Relaxed surfaces of SnTe10Be8 (P2221)

Miller indices refer to the conventional cell with roughly a = 28.7 Å, b = 5.7 Å, c = 5.7 Å. A slab's termination, or an adsorbate's site, needn't be the most stable one. Unless it was free, the lattice is the bulk crystal's, which may come from another functional.

A (100) slab (16 Be, 2 Sn and 20 Te atoms), relaxed in r2SCAN+rVV10 with the first 28 atoms held:
38
Lattice="5.6797 0 0 0 5.6966 0 0 0 41.4448" pbc="T T F"
Be 0 0 11.719
Be 2.84 2.848 11.728
Te 1.421 1.42 13.129
Te 4.258 4.276 13.129
Be 2.84 0 14.532
Be 0 2.848 14.524
Te 4.26 1.426 15.927
Te 1.419 4.271 15.927
Be 0 0 17.325
Be 2.84 2.848 17.326
Te 1.42 1.424 18.725
Te 4.26 4.273 18.725
Be 2.84 0 20.124
Be 0 2.848 20.124
Te 4.26 1.424 21.523
Te 1.42 4.272 21.523
Be 0 0 22.922
Be 2.84 2.848 22.922
Te 1.42 1.424 24.321
Te 4.26 4.273 24.321
Be 2.84 0 25.721
Be 0 2.848 25.72
Te 4.259 1.426 27.119
Te 1.42 4.271 27.119
Be 0 0 28.514
Be 2.84 2.848 28.523
Te 1.419 1.42 29.917
Te 4.261 4.276 29.917
Te 1.788 1.973 7.039
Te 3.853 3.719 7.025
Sn 2.838 0.001 8.757
Te 4.478 1.578 10.329
Te 1.201 4.119 10.33
Be 2.805 0.042 31.327
Be 0.042 2.812 31.325
Te 4.17 1.552 32.768
Te 1.545 4.185 32.766
Sn 4.81 4.832 34.095
